Relaxed structures from a DFT study of interstitial H in amorphous In-Ga-Zn oxide (In:Ga:Zn = 3:2:1)

They can include metastable forms and reference structures, such as a clean host or a free molecule. Learned potentials proposed many of the starting structures, and made any amorphous part.

A periodic cell (Ga24HIn36O102Zn12, charge +1), relaxed in r2SCAN:
175
Lattice="13.0706 0 0 0 13.0706 0 0 0 13.0706" pbc="T T T"
O 6.994 12.286 0.112
Ga 10.939 2.079 0.184
O 12.091 9.261 0.237
O 10.395 12.068 0.344
Ga 5.441 11.286 0.361
Zn 8.166 2.539 0.688
O 8.759 9.235 0.685
O 6.269 1.788 0.841
In 12.29 11.342 0.76
O 0.592 3.047 0.884
O 10.265 3.665 0.905
O 3.203 1.343 0.983
O 4.517 4.047 1.052
Ga 7.841 5.89 1.096
Zn 0.604 8.312 1.083
O 3.791 11.754 1.075
Zn 4.545 5.99 1.156
In 10.501 8.091 1.245
O 5.874 9.751 1.312
O 6.436 6.94 1.477
In 2.565 3.452 1.587
O 7.675 4.16 1.598
Ga 0.02 5.351 1.579
O 0.952 12.235 1.611
O 11.472 1.167 1.684
O 9.641 6.106 1.669
Ga 7.13 0.13 1.775
In 3.777 9.485 2.012
O 1.785 5.391 2.099
O 12.363 7.12 2.151
Ga 4.09 0.391 2.34
O 8.506 1.288 2.273
O 1.652 9.398 2.279
In 7.739 9.754 2.432
O 8.254 11.706 2.395
In 10.04 12.784 2.396
In 5.995 3.373 2.457
O 4.029 7.38 2.499
Ga 10.237 4.494 2.634
In 12.832 2.301 2.732
O 11.572 11.273 2.829
O 5.696 12.599 2.806
O 12.138 4.37 2.856
O 4.702 1.958 3.251
O 9.906 8.684 3.288
Ga 1.299 12.382 3.399
O 1.639 2.951 3.52
O 5.049 4.98 3.518
Zn 2.544 6.545 3.464
In 5.939 6.922 3.66
O 2.94 0.046 3.787
O 7.265 8.524 3.928
O 4.278 10.08 3.943
Ga 12.153 7.047 4.033
Ga 11.082 9.941 3.984
O 0.123 0.617 4.057
O 9.918 3.527 4.149
O 7.811 5.933 4.114
Ga 1.197 9.396 4.058
Zn 8.832 1.925 4.16
O 12.526 8.852 4.381
O 9.806 0.177 4.547
O 7.049 2.789 4.54
Ga 8.971 7.325 4.496
O 10.612 6.285 4.638
Zn 0.939 4.367 4.684
In 5.453 11.601 4.712
Zn 2.399 1.678 4.782
O 0.5 6.235 4.779
O 1.299 11.089 4.795
Ga 5.531 1.808 4.902
O 2.255 8.144 4.854
Ga 4.399 4.553 5.156
O 2.779 5.405 5.249
O 7.37 10.939 5.338
In 11.797 12.822 5.299
Zn 7.508 4.593 5.526
O 10.87 10.872 5.542
O 4.027 2.755 5.56
Zn 3.916 8.883 5.587
O 5.381 7.554 5.689
O 5.777 0.295 5.858
In 10.787 4.507 5.947
O 12.727 3.663 5.951
O 8.703 8.096 6.133
In 6.827 9.041 6.081
In 9.025 11.779 6.142
Ga 1.783 6.787 6.164
O 5.729 4.874 6.355
O 4.877 10.379 6.506
O 11.449 1.365 6.59
O 1.739 1.687 6.62
O 8.911 4.547 6.823
In 1.768 11.445 6.912
O 12.845 12.04 7.023
Ga 0.027 2.219 7.058
O 3.2 7.65 7.28
O 8.772 0.402 7.375
In 4.786 6.279 7.547
In 3.466 2.751 7.567
O 0.802 6.661 7.683
O 11.238 8.3 7.685
In 11.921 10.217 7.676
In 6.744 0.696 7.757
O 9.74 10.683 7.924
Ga 10.396 1.168 8.053
O 5.523 2.331 8.063
O 11.26 5.007 8.126
In 9.217 8.543 8.09
O 3.276 12.176 8.127
O 7.164 9.144 8.205
O 1.092 9.854 8.158
Ga 4.772 11.054 8.196
O 3.537 4.713 8.289
Zn 12.078 6.734 8.343
H 0.34 12.64 8.444
O 6.056 12.165 8.843
O 12.703 2.019 8.854
In 9.178 4.938 8.892
In 1.905 7.902 8.936
O 9.838 2.58 9.088
O 0.85 12.622 9.304
O 2.77 2.327 9.414
O 5.511 6.876 9.379
O 4.598 9.672 9.452
O 10.745 0.069 9.62
Ga 6.212 3.045 9.613
O 7.29 4.515 9.646
O 8.971 7.062 9.564
Ga 6.131 8.595 9.587
In 11.829 3.634 9.741
Zn 9.799 11.284 9.748
O 11.93 10.416 9.881
In 2.903 0.394 9.975
O 7.15 1.464 9.989
O 12.719 7.477 10.187
In 2.965 4.282 10.279
In 0.917 10.688 10.298
O 2.476 6.387 10.513
In 9.136 1.218 10.579
In 12.595 0.455 10.671
O 0.625 4.145 10.71
O 10.333 4.64 10.695
O 2.244 9.04 10.692
O 8.441 12.219 10.868
In 6.333 12.705 10.897
O 5.127 3.793 10.954
In 6.216 5.737 11.023
O 9.475 9.602 10.996
Ga 3.825 10.147 11.145
O 2.71 11.652 11.145
In 11.484 8.842 11.198
O 4.582 0.745 11.299
Ga 8.686 7.771 11.287
O 6.868 8.276 11.292
In 0.504 6.109 11.472
O 1.443 1.086 11.587
O 5.444 10.933 11.634
O 12.037 2.187 11.764
Ga 3.056 7.517 11.96
O 0.127 11.851 12.003
Ga 0.911 2.822 12.11
O 2.683 3.523 12.269
O 8.016 5.993 12.281
O 4.705 6.583 12.338
O 10.298 7.39 12.255
O 9.302 1.671 12.52
In 4.59 2.405 12.596
In 10.27 5.276 12.582
In 8.803 11.036 12.615
O 3.861 9.056 12.75
O 1.542 7.2 12.949
O 12.339 5.448 12.994
Zn 5.863 8.247 13.02
In 2.151 12.725 13.01

A periodic cell (Ga24HIn36O102Zn12, charge +1), relaxed in HSE06:
175
Lattice="13.0706 0 0 0 13.0706 0 0 0 13.0706" pbc="T T T"
O 7.004 12.252 0.148
Ga 10.923 2.078 0.178
O 12.079 9.261 0.24
Ga 5.43 11.285 0.355
O 10.374 12.063 0.362
Zn 8.133 2.508 0.676
O 8.773 9.262 0.703
O 6.243 1.774 0.841
In 12.27 11.343 0.75
O 0.604 3 0.87
O 10.257 3.674 0.88
O 3.201 1.336 0.98
O 4.485 4.039 1.062
Ga 7.837 5.878 1.073
Zn 0.604 8.322 1.075
O 3.792 11.757 1.075
Zn 4.556 5.987 1.163
In 10.49 8.092 1.248
O 5.86 9.746 1.3
O 6.441 6.931 1.476
In 2.544 3.449 1.576
O 7.637 4.15 1.555
Ga 0.01 5.377 1.589
O 0.944 12.208 1.606
O 11.439 1.183 1.69
O 9.633 6.098 1.656
Ga 7.127 0.102 1.801
In 3.795 9.472 2.03
O 1.779 5.388 2.072
O 12.353 7.128 2.152
Ga 4.089 0.398 2.342
O 8.494 1.273 2.267
O 1.683 9.366 2.289
In 5.976 3.372 2.444
In 7.716 9.764 2.411
In 10.032 12.777 2.408
O 4.038 7.376 2.518
O 8.244 11.703 2.471
Ga 10.242 4.48 2.606
In 12.833 2.289 2.706
O 12.135 4.354 2.83
O 11.553 11.264 2.806
O 5.684 12.608 2.828
O 4.705 1.963 3.256
O 9.938 8.663 3.292
Ga 1.291 12.39 3.393
O 1.613 2.962 3.511
O 5.084 4.987 3.527
Zn 2.535 6.535 3.462
In 5.966 6.929 3.662
O 2.915 0.078 3.769
O 7.277 8.544 3.915
O 4.314 10.094 3.934
O 0.094 0.604 4.037
Ga 12.164 7.069 4.037
Ga 11.088 9.947 3.978
Zn 8.839 1.941 4.143
O 9.901 3.563 4.14
O 7.828 5.959 4.13
Ga 1.215 9.401 4.061
O 12.541 8.871 4.37
O 7.051 2.795 4.538
Ga 8.995 7.339 4.496
O 9.819 0.192 4.55
Zn 0.906 4.37 4.688
O 0.546 6.261 4.722
O 10.642 6.313 4.681
In 5.475 11.603 4.726
Zn 2.411 1.709 4.774
O 1.33 11.093 4.788
Ga 5.541 1.817 4.899
O 2.268 8.172 4.887
Ga 4.409 4.565 5.152
O 2.786 5.405 5.248
In 11.798 12.826 5.309
O 7.364 10.948 5.398
Zn 7.509 4.603 5.528
O 10.863 10.89 5.522
O 4.048 2.768 5.566
Zn 3.949 8.887 5.565
O 5.406 7.567 5.685
O 5.786 0.306 5.852
O 12.683 3.691 5.959
In 10.762 4.534 5.95
O 8.716 8.117 6.124
In 6.844 9.039 6.08
In 9.037 11.781 6.141
Ga 1.809 6.794 6.159
O 5.724 4.898 6.359
O 4.859 10.397 6.504
O 11.467 1.341 6.614
O 1.733 1.78 6.606
O 8.91 4.564 6.838
In 1.76 11.406 6.912
O 12.851 12.006 7.016
Ga 0.016 2.253 7.065
O 3.22 7.619 7.3
O 8.772 0.389 7.381
In 3.481 2.757 7.568
In 4.795 6.269 7.571
In 6.746 0.692 7.747
O 0.803 6.69 7.661
O 11.241 8.308 7.694
In 11.927 10.212 7.707
O 9.755 10.678 7.923
Ga 10.397 1.157 8.064
O 5.537 2.326 8.062
O 11.248 5.012 8.149
In 9.227 8.538 8.075
O 3.243 12.158 8.134
O 7.178 9.127 8.197
O 1.096 9.843 8.162
Ga 4.757 11.061 8.192
O 3.557 4.7 8.312
Zn 12.083 6.738 8.352
H 0.338 12.624 8.452
O 6.035 12.182 8.83
O 12.695 2.04 8.856
In 9.175 4.941 8.904
In 1.913 7.894 8.928
O 9.836 2.562 9.096
O 0.829 12.617 9.314
O 2.787 2.311 9.404
O 5.539 6.875 9.386
O 4.62 9.684 9.455
O 10.739 0.062 9.635
Ga 6.217 3.034 9.616
O 7.291 4.506 9.649
O 8.984 7.071 9.557
Ga 6.145 8.599 9.584
In 11.816 3.635 9.747
Zn 9.776 11.278 9.746
O 11.957 10.384 9.895
In 2.89 0.391 9.988
O 7.151 1.455 9.988
O 12.697 7.449 10.215
In 2.963 4.262 10.28
In 0.923 10.686 10.302
O 2.474 6.374 10.511
In 9.128 1.209 10.576
In 12.586 0.439 10.683
O 0.61 4.138 10.724
O 10.317 4.617 10.708
O 2.249 9.037 10.666
O 8.419 12.217 10.874
In 6.32 12.705 10.877
O 5.136 3.78 10.96
In 6.209 5.715 11.02
O 9.492 9.609 11.01
Ga 3.827 10.148 11.137
In 11.483 8.829 11.208
O 2.699 11.646 11.154
O 4.583 0.749 11.286
Ga 8.683 7.77 11.276
O 6.885 8.32 11.288
In 0.516 6.099 11.478
O 1.441 1.063 11.589
O 5.428 10.963 11.632
O 12.037 2.159 11.77
Ga 3.061 7.511 11.948
O 0.11 11.846 12.003
Ga 0.91 2.801 12.1
O 2.684 3.499 12.248
O 7.996 6.008 12.262
O 4.709 6.574 12.334
O 10.281 7.393 12.265
O 9.294 1.679 12.503
In 4.578 2.392 12.599
In 10.288 5.286 12.575
In 8.805 11.037 12.607
O 3.873 9.048 12.72
O 1.541 7.216 12.929
O 12.347 5.452 12.998
Zn 5.86 8.236 13.003
In 2.146 12.717 13.022

A periodic cell (Ga24HIn36O102Zn12, charge -1), relaxed in r2SCAN:
175
Lattice="13.0706 0 0 0 13.0706 0 0 0 13.0706" pbc="T T T"
Zn 5.843 8.228 0.013
Ga 10.989 2.046 0.132
O 7.004 12.295 0.135
O 12.078 9.255 0.219
O 10.392 12.119 0.315
Ga 5.458 11.278 0.403
Zn 8.211 2.532 0.719
O 8.747 9.212 0.71
In 12.272 11.356 0.682
O 6.304 1.795 0.89
O 0.573 3.072 0.892
O 10.296 3.634 0.898
O 3.231 1.338 1.004
O 4.541 4.034 1.093
Zn 0.593 8.322 1.081
O 3.812 11.741 1.137
Ga 7.833 5.867 1.151
Zn 4.496 5.981 1.187
In 10.499 8.074 1.244
O 5.884 9.75 1.379
Ga 0.034 5.324 1.547
O 6.409 6.903 1.504
In 2.568 3.441 1.593
O 0.897 12.261 1.578
O 11.49 1.177 1.664
O 7.721 4.136 1.676
O 9.642 6.085 1.684
Ga 7.146 0.128 1.804
O 1.806 5.399 2.055
O 12.349 7.098 2.11
In 3.779 9.498 2.088
O 8.528 1.281 2.293
O 1.664 9.34 2.3
Ga 4.091 0.364 2.372
O 8.283 11.697 2.359
In 10.071 12.786 2.393
In 6.013 3.348 2.5
O 4.006 7.372 2.549
In 7.766 9.754 2.49
Ga 10.228 4.465 2.62
O 11.492 11.188 2.721
In 12.804 2.345 2.76
O 5.718 12.593 2.844
O 12.131 4.4 2.854
O 4.72 1.924 3.302
O 9.85 8.638 3.279
Ga 1.201 12.43 3.367
O 1.663 2.967 3.53
Zn 2.45 6.605 3.467
O 5.061 4.953 3.551
In 5.898 6.91 3.699
O 2.872 0.045 3.754
O 7.23 8.497 3.942
Ga 11.053 9.908 3.949
Ga 12.155 6.991 3.991
O 4.24 10.12 4.025
O 0.056 0.696 4.052
O 9.941 3.505 4.146
O 7.8 5.921 4.124
Ga 1.108 9.459 4.066
Zn 8.862 1.896 4.194
O 12.463 8.785 4.346
O 9.832 0.169 4.535
Ga 8.972 7.299 4.512
O 7.077 2.775 4.57
O 0.841 11.16 4.622
Zn 1.026 4.374 4.736
O 0.599 6.262 4.65
O 10.625 6.267 4.668
Zn 2.424 1.66 4.788
In 5.456 11.609 4.766
O 2.209 8.263 4.921
Ga 5.559 1.803 4.954
Ga 4.405 4.558 5.192
O 2.804 5.443 5.297
O 7.399 10.91 5.266
In 11.809 12.749 5.301
Zn 7.506 4.587 5.543
O 10.759 10.812 5.481
O 4.065 2.761 5.603
O 5.31 7.577 5.704
Zn 3.857 8.988 5.718
O 5.804 0.29 5.912
O 12.757 3.732 5.957
In 10.789 4.476 5.952
In 6.812 9.024 6.064
Ga 1.793 6.856 6.16
O 8.665 8.042 6.159
In 9.011 11.761 6.156
O 5.741 4.908 6.379
O 11.469 1.433 6.53
O 1.776 1.804 6.617
O 5.024 10.383 6.59
O 8.916 4.537 6.829
Ga 0.042 2.242 7.022
In 1.563 11.681 7.112
O 12.558 12.005 7.09
O 8.785 0.442 7.304
O 3.177 7.693 7.334
In 3.501 2.759 7.621
In 4.753 6.305 7.556
O 0.771 6.673 7.638
H 3.519 12.622 7.66
In 6.758 0.659 7.835
O 11.176 8.27 7.764
In 11.87 10.181 7.751
Ga 10.41 1.155 7.98
O 9.668 10.651 7.953
O 5.585 2.344 8.087
O 11.263 4.979 8.137
In 9.16 8.53 8.121
O 7.097 9.068 8.22
O 3.545 4.729 8.309
Zn 12.063 6.708 8.336
O 0.974 9.829 8.294
Ga 5.161 10.993 8.298
O 4.095 12.594 8.456
O 12.799 2.058 8.833
In 9.187 4.914 8.901
O 6.587 11.961 8.894
O 9.886 2.576 9.049
In 1.821 7.93 8.958
O 1.227 12.575 9.26
O 5.477 6.816 9.421
O 10.801 0.091 9.544
O 2.864 2.359 9.495
O 4.663 9.68 9.514
O 8.925 7.032 9.588
Ga 6.124 8.51 9.643
Ga 6.251 3.024 9.662
O 7.319 4.499 9.697
In 11.84 3.608 9.758
Zn 9.857 11.293 9.769
O 7.216 1.451 10.007
O 11.868 10.463 9.953
In 2.992 0.428 10.138
O 12.723 7.467 10.18
In 2.992 4.305 10.316
In 0.96 10.736 10.308
In 12.781 0.463 10.389
O 2.456 6.389 10.514
In 9.235 1.212 10.562
O 0.638 4.139 10.721
O 10.341 4.621 10.702
O 2.304 9.039 10.725
O 8.564 12.236 10.943
In 6.45 12.674 10.945
O 5.162 3.78 11.001
O 9.435 9.556 11.023
In 6.227 5.718 11.077
In 11.479 8.837 11.191
Ga 3.874 10.139 11.21
Ga 8.69 7.753 11.314
O 6.849 8.178 11.345
O 2.803 11.636 11.305
O 4.722 0.747 11.367
In 0.499 6.101 11.473
O 1.488 1.104 11.632
O 12.072 2.128 11.693
O 5.523 10.898 11.679
Ga 3.045 7.534 11.958
O 0.16 11.876 11.962
Ga 0.912 2.818 12.119
O 2.693 3.533 12.312
O 8.025 5.939 12.338
O 10.305 7.361 12.259
O 4.667 6.549 12.363
O 9.32 1.723 12.492
In 4.624 2.405 12.645
In 10.253 5.249 12.591
In 8.824 11.015 12.661
O 3.9 9.033 12.805
O 1.523 7.213 12.938
O 12.33 5.422 12.975
In 2.141 12.709 13.049

A periodic cell (Ga24HIn36O102Zn12, charge -1), relaxed in HSE06:
175
Lattice="13.0706 0 0 0 13.0706 0 0 0 13.0706" pbc="T T T"
Zn 5.843 8.221 -0.001
Ga 10.974 2.052 0.124
O 12.07 9.253 0.221
O 7.011 12.268 0.165
O 10.371 12.116 0.324
Ga 5.449 11.277 0.4
Zn 8.178 2.503 0.707
O 8.76 9.239 0.72
In 12.252 11.361 0.66
O 6.277 1.783 0.894
O 0.584 3.052 0.885
O 10.288 3.647 0.878
O 3.228 1.339 1.005
O 4.512 4.027 1.105
Ga 7.829 5.854 1.126
Zn 0.594 8.324 1.073
O 3.817 11.75 1.141
Zn 4.518 5.98 1.188
In 10.489 8.073 1.244
O 5.873 9.749 1.373
O 6.419 6.899 1.501
In 2.552 3.441 1.591
O 7.682 4.127 1.637
Ga 0.025 5.338 1.555
O 0.886 12.247 1.552
O 11.463 1.194 1.662
O 9.631 6.079 1.673
Ga 7.141 0.103 1.83
O 1.796 5.396 2.046
O 12.34 7.097 2.111
In 3.799 9.488 2.113
O 8.517 1.268 2.284
O 1.696 9.304 2.302
Ga 4.088 0.371 2.377
O 8.273 11.696 2.428
In 10.065 12.782 2.401
In 5.995 3.347 2.492
In 7.753 9.758 2.47
Ga 10.231 4.459 2.597
O 4.024 7.37 2.563
In 12.804 2.335 2.736
O 11.475 11.18 2.683
O 12.126 4.383 2.835
O 5.706 12.605 2.873
O 4.718 1.931 3.31
O 9.868 8.626 3.271
Ga 1.186 12.44 3.341
O 1.639 2.977 3.524
Zn 2.46 6.591 3.466
O 5.087 4.96 3.559
O 2.842 0.073 3.731
In 5.92 6.918 3.703
O 7.232 8.521 3.932
Ga 11.059 9.914 3.926
O 0.028 0.688 4.025
Ga 12.16 7.005 3.994
O 4.261 10.136 4.028
O 9.917 3.544 4.14
O 7.807 5.947 4.139
Ga 1.118 9.456 4.056
Zn 8.87 1.911 4.175
O 12.469 8.795 4.323
O 9.853 0.192 4.531
Ga 8.986 7.314 4.509
O 7.075 2.778 4.568
O 0.604 6.271 4.644
O 0.83 11.157 4.567
Zn 0.992 4.372 4.748
O 10.641 6.29 4.691
Zn 2.423 1.679 4.786
In 5.475 11.609 4.786
O 2.208 8.277 4.941
Ga 5.564 1.809 4.954
Ga 4.407 4.565 5.187
O 2.802 5.443 5.291
O 7.394 10.921 5.324
In 11.818 12.74 5.303
O 10.74 10.834 5.435
Zn 7.504 4.595 5.545
O 4.081 2.77 5.611
O 5.328 7.589 5.702
Zn 3.871 8.991 5.714
O 5.811 0.299 5.912
O 12.708 3.739 5.964
In 10.768 4.508 5.951
O 8.672 8.062 6.147
In 6.82 9.026 6.069
Ga 1.804 6.859 6.159
In 9.028 11.757 6.157
O 5.732 4.927 6.378
O 11.497 1.384 6.562
O 1.77 1.898 6.605
O 5.031 10.383 6.6
O 8.917 4.554 6.841
Ga 0.031 2.263 7.035
In 1.583 11.646 7.087
O 12.575 11.938 7.055
O 8.791 0.423 7.312
O 3.191 7.67 7.343
In 3.514 2.764 7.624
In 4.76 6.3 7.57
O 0.783 6.691 7.638
H 3.493 12.609 7.699
In 6.768 0.658 7.828
O 11.186 8.268 7.761
In 11.894 10.162 7.792
O 9.692 10.641 7.949
Ga 10.414 1.14 7.993
O 5.595 2.331 8.095
In 9.176 8.525 8.099
O 11.255 4.983 8.159
O 7.122 9.055 8.216
O 3.567 4.72 8.327
O 0.978 9.811 8.327
Ga 5.146 11.002 8.301
Zn 12.075 6.709 8.351
O 4.075 12.585 8.484
O 12.792 2.072 8.845
In 9.186 4.917 8.911
O 6.566 11.979 8.891
In 1.837 7.931 8.955
O 9.886 2.556 9.055
O 1.209 12.58 9.286
O 5.508 6.818 9.416
O 2.875 2.353 9.488
O 4.686 9.685 9.522
O 10.801 0.084 9.561
O 8.945 7.04 9.578
Ga 6.142 8.515 9.636
Ga 6.256 3.015 9.667
O 7.32 4.493 9.694
In 11.829 3.608 9.765
Zn 9.856 11.281 9.769
O 7.219 1.444 10.011
O 11.879 10.435 9.971
In 2.978 0.429 10.146
O 12.703 7.444 10.211
In 2.991 4.291 10.316
In 0.964 10.742 10.309
In 12.778 0.465 10.399
O 2.459 6.378 10.513
In 9.228 1.2 10.56
O 0.626 4.137 10.733
O 10.327 4.6 10.711
O 2.313 9.035 10.715
O 8.546 12.231 10.943
In 6.439 12.679 10.936
O 5.173 3.772 11.007
O 9.451 9.558 11.038
In 6.225 5.705 11.067
In 11.48 8.825 11.206
Ga 3.875 10.142 11.207
Ga 8.691 7.754 11.298
O 6.866 8.207 11.338
O 2.793 11.631 11.318
O 4.719 0.754 11.361
In 0.514 6.094 11.48
O 1.49 1.094 11.643
O 12.075 2.115 11.699
O 5.51 10.928 11.677
Ga 3.052 7.533 11.948
O 0.141 11.873 11.952
Ga 0.914 2.808 12.115
O 2.697 3.522 12.295
O 8.012 5.944 12.317
O 10.29 7.362 12.27
O 4.676 6.544 12.355
O 9.315 1.738 12.473
In 4.612 2.398 12.648
In 10.266 5.258 12.582
In 8.824 11.017 12.649
O 3.915 9.027 12.784
O 1.53 7.22 12.924
O 12.336 5.43 12.977
In 2.144 12.708 13.054

A periodic cell (Ga24HIn36O102Zn12, charge -1), relaxed in r2SCAN:
175
Lattice="13.0706 0 0 0 13.0706 0 0 0 13.0706" pbc="T T T"
Zn 5.893 8.242 0.008
Ga 10.968 2.065 0.132
O 7.048 12.283 0.13
O 12.132 9.236 0.24
O 10.371 12.067 0.308
Ga 5.492 11.283 0.398
O 8.765 9.195 0.631
Zn 8.18 2.524 0.688
In 12.274 11.312 0.698
O 6.289 1.798 0.871
O 0.611 3.108 0.914
O 10.291 3.655 0.865
O 3.228 1.365 1.012
O 4.554 4.051 1.091
Ga 7.867 5.875 1.115
Zn 0.621 8.297 1.069
O 3.857 11.787 1.125
Zn 4.571 5.991 1.173
In 10.558 8.084 1.152
O 5.93 9.765 1.376
O 6.475 6.931 1.517
O 11.488 1.177 1.643
In 2.606 3.444 1.648
Ga 0.049 5.272 1.552
O 9.675 6.099 1.632
O 0.929 12.238 1.597
O 7.735 4.146 1.655
Ga 7.168 0.098 1.811
In 3.811 9.48 2.045
O 12.374 7.019 2.076
O 1.783 5.355 2.202
O 8.527 1.288 2.267
O 1.716 9.342 2.269
Ga 4.11 0.383 2.362
In 7.823 9.715 2.438
O 8.28 11.687 2.446
In 10.06 12.79 2.373
In 6.03 3.362 2.492
O 4.075 7.365 2.533
Ga 10.232 4.47 2.593
In 12.825 2.301 2.747
O 11.551 11.289 2.74
O 12.128 4.35 2.86
O 5.733 12.645 2.875
O 9.854 8.667 3.209
O 4.682 1.981 3.276
Ga 1.263 12.375 3.38
Zn 2.54 6.615 3.474
O 1.658 2.924 3.555
O 5.072 4.954 3.564
In 5.942 6.915 3.703
O 2.929 0.024 3.769
Ga 11.059 9.935 3.867
O 0.107 0.655 4.046
Ga 12.158 7.013 3.95
O 7.276 8.525 3.967
Ga 1.166 9.462 4.042
O 4.268 10.077 3.984
O 9.911 3.54 4.134
O 12.501 8.826 4.057
Zn 8.856 1.911 4.177
O 7.817 5.942 4.155
O 9.829 0.204 4.523
Ga 8.975 7.342 4.528
O 7.048 2.763 4.561
Zn 0.995 4.397 4.666
O 10.62 6.315 4.659
O 1.059 11.14 4.702
Zn 2.352 1.6 4.804
O 0.444 6.232 4.836
In 5.433 11.596 4.752
Ga 5.506 1.805 4.922
O 2.21 8.176 4.85
Ga 4.365 4.542 5.184
O 2.774 5.453 5.263
In 11.82 12.736 5.266
O 10.772 10.851 5.387
O 7.352 10.953 5.368
Zn 7.502 4.579 5.54
O 3.968 2.736 5.595
O 5.359 7.561 5.713
Zn 3.865 8.915 5.656
O 5.741 0.3 5.886
O 12.8 3.626 5.935
In 10.831 4.495 5.92
In 6.818 9.049 6.092
In 9.048 11.748 6.131
Ga 1.733 6.848 6.175
O 8.744 8.119 6.188
O 5.716 4.861 6.366
O 11.435 1.377 6.531
H 12.553 8.875 6.481
O 4.913 10.362 6.548
O 1.711 1.408 6.666
O 8.938 4.523 6.799
Ga 0.023 2.146 7.014
O 12.646 12.004 7.037
O 8.775 0.391 7.348
O 3.172 7.676 7.299
In 4.733 6.275 7.538
In 1.549 12.019 7.466
In 3.496 2.662 7.614
O 0.806 6.702 7.72
In 12.008 10.034 7.664
In 6.749 0.64 7.769
O 9.777 10.627 7.874
Ga 10.395 1.166 7.997
O 5.554 2.297 8.076
O 11.281 4.994 8.074
In 9.089 8.553 8.204
O 7.08 9.145 8.223
Ga 4.782 11.056 8.228
O 3.461 12.358 8.204
O 3.53 4.666 8.258
Zn 12.118 6.697 8.387
O 1.257 10.002 8.412
O 11.047 8.243 8.676
O 12.766 2.048 8.826
In 9.172 4.923 8.866
O 6.16 12.083 8.865
In 1.901 7.982 9
O 9.87 2.59 9.055
O 5.463 6.85 9.379
O 1.093 12.647 9.421
O 2.82 2.321 9.469
O 4.58 9.686 9.502
O 10.785 0.114 9.57
Ga 6.227 2.994 9.644
O 8.671 6.961 9.582
Ga 6.079 8.566 9.617
In 11.864 3.641 9.716
O 7.31 4.451 9.664
Zn 9.945 11.307 9.682
O 11.935 10.528 9.9
O 7.191 1.427 9.982
In 2.977 0.389 10.108
O 12.982 7.469 10.227
In 3.004 4.287 10.28
In 0.949 10.734 10.421
In 12.705 0.499 10.52
In 9.188 1.202 10.548
O 2.563 6.374 10.53
O 10.388 4.699 10.638
O 0.668 4.135 10.699
In 11.404 8.709 10.808
O 2.318 9.009 10.845
O 8.516 12.201 10.829
O 9.395 9.541 10.911
In 6.402 12.666 10.909
O 5.15 3.78 10.968
In 6.252 5.736 10.999
Ga 3.866 10.131 11.236
O 4.688 0.761 11.337
Ga 8.646 7.732 11.299
O 6.819 8.235 11.322
O 2.793 11.636 11.328
In 0.619 6.079 11.528
O 1.499 1.132 11.665
O 12.071 2.185 11.718
O 5.516 10.9 11.676
Ga 3.108 7.514 11.995
O 0.143 11.93 12.018
Ga 0.942 2.847 12.133
O 10.333 7.372 12.155
O 2.711 3.57 12.307
O 8.032 5.961 12.305
O 4.752 6.558 12.361
O 9.312 1.71 12.478
In 10.299 5.269 12.55
In 8.845 10.98 12.541
In 4.61 2.423 12.63
O 3.943 9.033 12.852
O 12.373 5.384 12.956
O 1.649 7.112 13.046
In 2.147 12.74 13.069
